Relaxed surfaces of Ni8Cu3ZnGe5Ga2 (Pm)

Miller indices refer to the conventional cell with roughly a = 7.5 Å, b = 5.0 Å, c = 7.5 Å, beta = 120.0°. A slab's termination, or an adsorbate's site, needn't be the most stable one. Unless it was free, the lattice is the bulk crystal's, which may come from another functional.

A (001) slab (6 Cu, 4 Ga, 10 Ge, 16 Ni and 2 Zn atoms), relaxed in r2SCAN with the first 19 atoms held:
38
Lattice="4.9484 0 0 0 7.6685 0 0 0 26.0116" pbc="T T F"
Ge 2.474 7.475 5.82
Cu 0 7.531 5.851
Ni 0 3.828 6.126
Ge 2.474 3.937 6.104
Cu 1.236 1.853 6.897
Cu 3.712 1.853 6.897
Ni 1.25 5.748 7.089
Ni 3.699 5.748 7.089
Ni 2.474 0.058 8.18
Ge 0 4.038 8.332
Zn 0 7.627 8.32
Ge 2.474 5.694 9.328
Ge 2.474 1.939 9.479
Ni 1.251 3.829 10.285
Ni 3.697 3.829 10.285
Ni 1.287 7.664 10.406
Ni 3.662 7.664 10.406
Ga 0 1.887 11.142
Ga 0 5.77 11.068
Ge 2.474 3.68 12.4
Ge 2.474 0.105 12.523
Cu 0 3.871 12.545
Ni 0 7.621 12.546
Ni 1.247 1.897 13.664
Ni 3.701 1.897 13.664
Cu 1.245 5.803 13.735
Cu 3.704 5.803 13.735
Ni 2.474 3.877 14.712
Ge 0 0.177 14.801
Zn 0 3.734 14.928
Ge 2.474 1.875 15.961
Ge 2.474 5.703 16.192
Ni 1.245 7.643 16.711
Ni 3.703 7.643 16.711
Ni 1.255 3.771 16.964
Ni 3.694 3.771 16.964
Ga 0 5.724 17.393
Ga 0 1.854 17.456

A (001) slab (6 Cu, 4 Ga, 10 Ge, 16 Ni and 2 Zn atoms), relaxed in r2SCAN with the first 19 atoms held:
38
Lattice="4.9484 0 0 0 7.6685 0 0 0 26.0116" pbc="T T F"
Ga 0 1.86 6.06
Ga 0 5.726 6.135
Ni 1.256 3.775 6.567
Ni 3.692 3.775 6.567
Ni 1.247 7.647 6.801
Ni 3.701 7.647 6.801
Ge 2.474 5.709 7.349
Ge 2.474 1.879 7.571
Zn 0 3.733 8.598
Ge 0 0.187 8.704
Ni 2.474 3.882 8.827
Cu 1.244 5.795 9.842
Cu 3.704 5.795 9.842
Ni 1.248 1.897 9.883
Ni 3.701 1.897 9.883
Ni 0 7.628 10.938
Ge 2.474 0.104 10.986
Cu 0 3.868 10.969
Ge 2.474 3.652 11.142
Ga 0 1.89 12.366
Ga 0 5.771 12.445
Ni 1.276 0.004 13.111
Ni 3.673 0.004 13.111
Ni 1.254 3.823 13.218
Ni 3.694 3.823 13.218
Ge 2.474 1.954 14.095
Ge 2.474 5.69 14.217
Ge 0 4.043 15.174
Zn 0 7.624 15.201
Ni 2.474 0.052 15.341
Ni 1.248 5.745 16.437
Ni 3.7 5.745 16.437
Cu 1.236 1.842 16.632
Cu 3.712 1.842 16.632
Ni 0 3.821 17.38
Ge 2.474 3.93 17.412
Cu 0 7.525 17.678
Ge 2.474 7.465 17.705

A (001) slab with H added as an adsorbate (12 Cu, 8 Ga, 20 Ge, 1 H, 32 Ni and 4 Zn atoms), relaxed in r2SCAN with the first 38 atoms held:
77
Lattice="4.9484 7.6685 0 -4.9484 7.6685 0 0 0 26.0116" pbc="T T F"
Ge -2.474 7.475 5.82
Ge 2.474 7.475 5.82
Cu 0 7.531 5.851
Cu 0 15.2 5.851
Ni 0 3.828 6.126
Ge -2.474 3.937 6.104
Ge 2.474 3.937 6.104
Ni 0 11.497 6.126
Cu -3.712 9.521 6.897
Cu -1.236 9.521 6.897
Cu 1.236 9.521 6.897
Cu 3.712 9.521 6.897
Ni -3.699 5.748 7.089
Ni -1.25 5.748 7.089
Ni 1.25 5.748 7.089
Ni 3.699 5.748 7.089
Ni -2.474 7.726 8.18
Ni 2.474 7.726 8.18
Ge 0 4.038 8.332
Zn 0 7.627 8.32
Ge 0 11.706 8.332
Zn 0 15.295 8.32
Ge -2.474 5.694 9.328
Ge 2.474 5.694 9.328
Ge -2.474 9.607 9.479
Ge 2.474 9.607 9.479
Ni -1.251 3.829 10.285
Ni 1.251 3.829 10.285
Ni -1.251 11.497 10.285
Ni 1.251 11.497 10.285
Ni -3.662 7.664 10.406
Ni -1.287 7.664 10.406
Ni 1.287 7.664 10.406
Ni 3.662 7.664 10.406
Ga 0 1.887 11.142
Ga 0 5.77 11.068
Ga 0 9.556 11.142
Ga 0 13.439 11.068
Ge -2.474 11.346 12.386
Ge 2.474 11.351 12.403
Ni -0.001 7.62 12.543
Ge -2.474 7.766 12.521
Ge 2.474 7.78 12.522
Ni 0.001 15.289 12.543
Cu -0.003 3.87 12.562
Cu 0.003 11.538 12.562
Ni -3.702 9.568 13.642
Ni -1.246 9.568 13.642
Cu 1.247 5.796 13.708
Cu 3.702 5.796 13.708
Ni 1.247 9.57 13.669
Ni 3.701 9.57 13.669
Cu -3.704 5.806 13.751
Cu -1.244 5.806 13.751
Ni -2.474 3.876 14.712
Ni 2.474 3.876 14.698
Ge -0.004 0.179 14.793
Ge 0.004 7.847 14.793
Zn 0.027 3.727 14.96
Zn -0.027 11.396 14.96
Ge -2.474 9.543 15.936
Ge 2.474 9.543 15.971
Ge -2.474 5.701 16.203
Ge 2.474 5.702 16.166
Ni -3.701 7.644 16.694
Ni -1.247 7.644 16.694
Ni 1.246 7.64 16.7
Ni 3.702 7.64 16.7
Ni -1.252 3.767 16.958
Ni 1.252 11.436 16.958
Ni 1.276 3.77 17.075
Ni -1.276 11.439 17.075
Ga -0.001 5.723 17.388
Ga 0.001 13.391 17.388
Ga 0.002 1.85 17.468
Ga -0.002 9.519 17.468
H -2.474 11.363 18.151

A (001) slab with H added as an adsorbate (12 Cu, 8 Ga, 20 Ge, 1 H, 32 Ni and 4 Zn atoms), relaxed in r2SCAN with the first 38 atoms held:
77
Lattice="4.9484 7.6685 0 -4.9484 7.6685 0 0 0 26.0116" pbc="T T F"
Ga 0 1.86 6.06
Ga 0 5.726 6.135
Ga 0 9.529 6.06
Ga 0 13.394 6.135
Ni -1.256 3.775 6.567
Ni 1.256 3.775 6.567
Ni -1.256 11.443 6.567
Ni 1.256 11.443 6.567
Ni -3.701 7.647 6.801
Ni -1.247 7.647 6.801
Ni 1.247 7.647 6.801
Ni 3.701 7.647 6.801
Ge -2.474 5.709 7.349
Ge 2.474 5.709 7.349
Ge -2.474 9.547 7.571
Ge 2.474 9.547 7.571
Zn 0 3.733 8.598
Zn 0 11.401 8.598
Ge 0 0.187 8.704
Ge 0 7.855 8.704
Ni -2.474 3.882 8.827
Ni 2.474 3.882 8.827
Cu -3.704 5.795 9.842
Cu -1.244 5.795 9.842
Cu 1.244 5.795 9.842
Cu 3.704 5.795 9.842
Ni -3.701 9.566 9.883
Ni -1.248 9.566 9.883
Ni 1.248 9.566 9.883
Ni 3.701 9.566 9.883
Ni 0 7.628 10.938
Ni 0 15.297 10.938
Cu 0 3.868 10.969
Ge -2.474 7.772 10.986
Ge 2.474 7.772 10.986
Cu 0 11.536 10.969
Ge -2.474 11.32 11.142
Ge 2.474 11.32 11.142
Ga 0.001 1.893 12.367
Ga 0.001 5.774 12.446
Ga 0 9.555 12.363
Ga 0.001 13.439 12.452
Ni -3.674 7.674 13.11
Ni -1.277 7.672 13.113
Ni 1.278 7.673 13.112
Ni 3.675 7.674 13.11
Ni -1.254 3.829 13.217
Ni 1.255 3.83 13.218
Ni -1.255 11.488 13.215
Ni 1.256 11.488 13.215
Ge -2.48 9.618 14.082
Ge 2.481 9.618 14.082
Ge -2.488 5.691 14.217
Ge 2.489 5.691 14.218
Ge -0.001 4.074 15.163
Zn 0.001 7.622 15.196
Ge 0 11.652 15.171
Zn 0.001 15.299 15.197
Ni -2.48 7.717 15.342
Ni 2.482 7.717 15.342
Ni -1.246 5.759 16.447
Ni 1.249 5.758 16.445
Ni -3.686 5.755 16.485
Ni 3.689 5.756 16.488
Cu -3.711 9.511 16.624
Cu -1.231 9.543 16.59
Cu 1.234 9.543 16.591
Cu 3.715 9.512 16.622
Ni 0.002 3.825 17.369
Ge -2.434 3.908 17.395
Ge 2.437 3.908 17.395
Ni 0.002 11.502 17.396
H 0.001 13.239 17.614
Ge -2.447 7.522 17.708
Ge 2.45 7.523 17.708
Cu 0.002 7.56 17.672
Cu 0.002 15.258 17.688

A (001) slab with H added as an adsorbate (12 Cu, 8 Ga, 20 Ge, 1 H, 32 Ni and 4 Zn atoms), relaxed in r2SCAN with the first 38 atoms held:
77
Lattice="4.9484 7.6685 0 -4.9484 7.6685 0 0 0 26.0116" pbc="T T F"
Ga 0 1.86 6.06
Ga 0 5.726 6.135
Ga 0 9.529 6.06
Ga 0 13.394 6.135
Ni -1.256 3.775 6.567
Ni 1.256 3.775 6.567
Ni -1.256 11.443 6.567
Ni 1.256 11.443 6.567
Ni -3.701 7.647 6.801
Ni -1.247 7.647 6.801
Ni 1.247 7.647 6.801
Ni 3.701 7.647 6.801
Ge -2.474 5.709 7.349
Ge 2.474 5.709 7.349
Ge -2.474 9.547 7.571
Ge 2.474 9.547 7.571
Zn 0 3.733 8.598
Zn 0 11.401 8.598
Ge 0 0.187 8.704
Ge 0 7.855 8.704
Ni -2.474 3.882 8.827
Ni 2.474 3.882 8.827
Cu -3.704 5.795 9.842
Cu -1.244 5.795 9.842
Cu 1.244 5.795 9.842
Cu 3.704 5.795 9.842
Ni -3.701 9.566 9.883
Ni -1.248 9.566 9.883
Ni 1.248 9.566 9.883
Ni 3.701 9.566 9.883
Ni 0 7.628 10.938
Ni 0 15.297 10.938
Cu 0 3.868 10.969
Ge -2.474 7.772 10.986
Ge 2.474 7.772 10.986
Cu 0 11.536 10.969
Ge -2.474 11.32 11.142
Ge 2.474 11.32 11.142
Ga 0 1.888 12.368
Ga 0 5.778 12.437
Ga 0 9.555 12.364
Ga 0 13.436 12.449
Ni -3.675 7.67 13.118
Ni -1.275 7.675 13.125
Ni 1.275 7.675 13.125
Ni 3.675 7.67 13.118
Ni -1.257 3.829 13.204
Ni 1.257 3.829 13.204
Ni -1.255 11.484 13.219
Ni 1.255 11.484 13.219
Ge -2.486 9.612 14.068
Ge 2.486 9.612 14.068
Ge -2.477 5.712 14.198
Ge 2.477 5.712 14.198
Ge 0 4.139 15.125
Zn 0 7.64 15.225
Ge 0 11.682 15.166
Zn 0 15.302 15.219
Ni -2.482 7.743 15.367
Ni 2.482 7.743 15.367
Ni -1.247 5.722 16.434
Ni 1.247 5.722 16.434
Ni -1.251 13.394 16.384
Ni 1.251 13.394 16.384
Cu -1.229 9.482 16.699
Cu 1.229 9.482 16.699
Cu -3.684 9.427 16.773
Cu 3.684 9.427 16.773
Ni 0 3.79 17.349
Ge -2.508 3.928 17.372
Ge 2.508 3.928 17.372
Ni 0 11.491 17.375
Ge -2.461 7.391 17.736
Ge 2.461 7.391 17.736
Cu 0 7.47 17.708
Cu 0 15.024 17.731
H 0 2.257 17.854

A (001) slab with H added as an adsorbate (12 Cu, 8 Ga, 20 Ge, 1 H, 32 Ni and 4 Zn atoms), relaxed in r2SCAN with the first 38 atoms held:
77
Lattice="4.9484 7.6685 0 -4.9484 7.6685 0 0 0 26.0116" pbc="T T F"
Ga 0 1.86 6.06
Ga 0 5.726 6.135
Ga 0 9.529 6.06
Ga 0 13.394 6.135
Ni -1.256 3.775 6.567
Ni 1.256 3.775 6.567
Ni -1.256 11.443 6.567
Ni 1.256 11.443 6.567
Ni -3.701 7.647 6.801
Ni -1.247 7.647 6.801
Ni 1.247 7.647 6.801
Ni 3.701 7.647 6.801
Ge -2.474 5.709 7.349
Ge 2.474 5.709 7.349
Ge -2.474 9.547 7.571
Ge 2.474 9.547 7.571
Zn 0 3.733 8.598
Zn 0 11.401 8.598
Ge 0 0.187 8.704
Ge 0 7.855 8.704
Ni -2.474 3.882 8.827
Ni 2.474 3.882 8.827
Cu -3.704 5.795 9.842
Cu -1.244 5.795 9.842
Cu 1.244 5.795 9.842
Cu 3.704 5.795 9.842
Ni -3.701 9.566 9.883
Ni -1.248 9.566 9.883
Ni 1.248 9.566 9.883
Ni 3.701 9.566 9.883
Ni 0 7.628 10.938
Ni 0 15.297 10.938
Cu 0 3.868 10.969
Ge -2.474 7.772 10.986
Ge 2.474 7.772 10.986
Cu 0 11.536 10.969
Ge -2.474 11.32 11.142
Ge 2.474 11.32 11.142
Ga 0.004 1.891 12.372
Ga 0.011 5.77 12.444
Ga -0.004 9.559 12.372
Ga -0.011 13.438 12.444
Ni -3.675 7.667 13.109
Ni -1.273 7.667 13.109
Ni 1.275 7.676 13.111
Ni 3.673 7.676 13.111
Ni -1.255 3.823 13.209
Ni 1.259 3.819 13.239
Ni -1.259 11.488 13.239
Ni 1.255 11.492 13.209
Ge -2.474 9.605 14.077
Ge 2.474 9.621 14.09
Ge -2.474 5.702 14.204
Ge 2.474 5.702 14.213
Ge -0.027 4.105 15.158
Zn 0.001 7.634 15.212
Ge 0.027 11.773 15.158
Zn -0.001 15.303 15.212
Ni -2.474 7.727 15.336
Ni 2.474 7.717 15.337
Ni -3.693 5.769 16.442
Ni -1.256 5.769 16.442
Ni 1.25 5.729 16.454
Ni -1.25 13.397 16.454
Cu 1.242 9.485 16.643
Cu 3.706 9.485 16.643
Cu -3.705 9.529 16.665
Cu -1.244 9.529 16.665
Ni -0.051 3.817 17.349
Ni 0.051 11.486 17.349
Ge -2.474 3.927 17.38
Ge 2.474 3.917 17.572
Ge 2.474 7.425 17.694
Ge -2.474 7.52 17.698
Cu 0.001 7.528 17.689
Cu -0.001 15.197 17.689
H 2.474 3.971 19.128

A (001) slab with CH3 added as an adsorbate (1 C, 12 Cu, 8 Ga, 20 Ge, 3 H, 32 Ni and 4 Zn atoms), relaxed in r2SCAN with the first 38 atoms held:
80
Lattice="4.9484 7.6685 0 -4.9484 7.6685 0 0 0 26.0116" pbc="T T F"
Ga 0 1.86 6.06
Ga 0 5.726 6.135
Ga 0 9.529 6.06
Ga 0 13.394 6.135
Ni -1.256 3.775 6.567
Ni 1.256 3.775 6.567
Ni -1.256 11.443 6.567
Ni 1.256 11.443 6.567
Ni -3.701 7.647 6.801
Ni -1.247 7.647 6.801
Ni 1.247 7.647 6.801
Ni 3.701 7.647 6.801
Ge -2.474 5.709 7.349
Ge 2.474 5.709 7.349
Ge -2.474 9.547 7.571
Ge 2.474 9.547 7.571
Zn 0 3.733 8.598
Zn 0 11.401 8.598
Ge 0 0.187 8.704
Ge 0 7.855 8.704
Ni -2.474 3.882 8.827
Ni 2.474 3.882 8.827
Cu -3.704 5.795 9.842
Cu -1.244 5.795 9.842
Cu 1.244 5.795 9.842
Cu 3.704 5.795 9.842
Ni -3.701 9.566 9.883
Ni -1.248 9.566 9.883
Ni 1.248 9.566 9.883
Ni 3.701 9.566 9.883
Ni 0 7.628 10.938
Ni 0 15.297 10.938
Cu 0 3.868 10.969
Ge -2.474 7.772 10.986
Ge 2.474 7.772 10.986
Cu 0 11.536 10.969
Ge -2.474 11.32 11.142
Ge 2.474 11.32 11.142
Ga 0.002 1.89 12.372
Ga 0.01 5.77 12.44
Ga -0.002 9.559 12.372
Ga -0.008 13.439 12.44
Ni -3.675 7.668 13.11
Ni -1.272 7.668 13.11
Ni 1.276 7.674 13.112
Ni 3.674 7.674 13.112
Ni -1.254 3.824 13.211
Ni 1.259 3.82 13.233
Ni -1.258 11.488 13.233
Ni 1.255 11.493 13.213
Ge -2.474 9.609 14.083
Ge 2.475 9.62 14.095
Ge -2.473 5.702 14.205
Ge 2.474 5.696 14.22
Ge -0.015 4.11 15.155
Zn 0.003 7.628 15.211
Ge 0.014 11.775 15.157
Zn 0 15.298 15.212
Ni -2.473 7.727 15.337
Ni 2.475 7.711 15.337
Ni -3.692 5.768 16.442
Ni -1.253 5.769 16.446
Ni 1.253 5.723 16.471
Ni -1.252 13.389 16.466
Cu 1.244 9.48 16.641
Cu 3.708 9.479 16.647
Cu -3.703 9.532 16.667
Cu -1.242 9.535 16.656
Ni -0.053 3.812 17.343
Ni 0.06 11.479 17.345
Ge -2.471 3.924 17.372
Ge 2.476 3.92 17.611
Ge 2.476 7.43 17.695
Ge -2.473 7.52 17.698
Cu 0.001 7.532 17.687
Cu 0.001 15.194 17.687
C 2.54 3.943 19.601
H -1.395 11.825 19.943
H 1.87 4.716 19.976
H -2.717 10.637 19.978

A (001) slab with CH3 added as an adsorbate (1 C, 12 Cu, 8 Ga, 20 Ge, 3 H, 32 Ni and 4 Zn atoms), relaxed in r2SCAN with the first 38 atoms held:
80
Lattice="4.9484 7.6685 0 -4.9484 7.6685 0 0 0 26.0116" pbc="T T F"
Ge -2.474 7.475 5.82
Ge 2.474 7.475 5.82
Cu 0 7.531 5.851
Cu 0 15.2 5.851
Ni 0 3.828 6.126
Ge -2.474 3.937 6.104
Ge 2.474 3.937 6.104
Ni 0 11.497 6.126
Cu -3.712 9.521 6.897
Cu -1.236 9.521 6.897
Cu 1.236 9.521 6.897
Cu 3.712 9.521 6.897
Ni -3.699 5.748 7.089
Ni -1.25 5.748 7.089
Ni 1.25 5.748 7.089
Ni 3.699 5.748 7.089
Ni -2.474 7.726 8.18
Ni 2.474 7.726 8.18
Ge 0 4.038 8.332
Zn 0 7.627 8.32
Ge 0 11.706 8.332
Zn 0 15.295 8.32
Ge -2.474 5.694 9.328
Ge 2.474 5.694 9.328
Ge -2.474 9.607 9.479
Ge 2.474 9.607 9.479
Ni -1.251 3.829 10.285
Ni 1.251 3.829 10.285
Ni -1.251 11.497 10.285
Ni 1.251 11.497 10.285
Ni -3.662 7.664 10.406
Ni -1.287 7.664 10.406
Ni 1.287 7.664 10.406
Ni 3.662 7.664 10.406
Ga 0 1.887 11.142
Ga 0 5.77 11.068
Ga 0 9.556 11.142
Ga 0 13.439 11.068
Ge 2.473 11.347 12.396
Ge -2.477 11.352 12.395
Ni 0.002 7.62 12.539
Ge -2.474 7.764 12.522
Ge 2.474 7.784 12.522
Ni 0.003 15.29 12.539
Cu -0.004 3.868 12.567
Cu 0.001 11.539 12.574
Ni -3.7 9.568 13.648
Ni -1.248 9.569 13.64
Cu -3.706 5.808 13.749
Cu -1.245 5.803 13.736
Cu 1.248 5.795 13.709
Cu 3.7 5.797 13.706
Ni 1.244 9.573 13.672
Ni 3.701 9.573 13.665
Ni -2.478 3.879 14.7
Ni 2.473 3.875 14.713
Ge -0.009 0.174 14.785
Ge -0.002 7.849 14.786
Zn 0.04 3.728 14.974
Zn -0.046 11.39 14.989
Ge 2.475 9.536 15.949
Ge -2.464 9.561 15.948
Ge -2.473 5.718 16.172
Ge 2.483 5.683 16.173
Ni 1.256 7.619 16.686
Ni 3.701 7.623 16.693
Ni -3.695 7.667 16.685
Ni -1.245 7.662 16.694
Ni -1.261 3.775 16.948
Ni 1.268 11.445 16.956
Ni 1.295 3.763 17.154
Ni -1.272 11.44 17.163
Ga -0.02 5.726 17.34
Ga -0.034 1.848 17.427
Ga 0.053 9.506 17.43
Ga 0.04 13.41 17.356
C 2.352 3.685 18.886
H -1.506 11.499 19.07
H 1.883 4.501 19.436
H -2.837 10.402 19.355
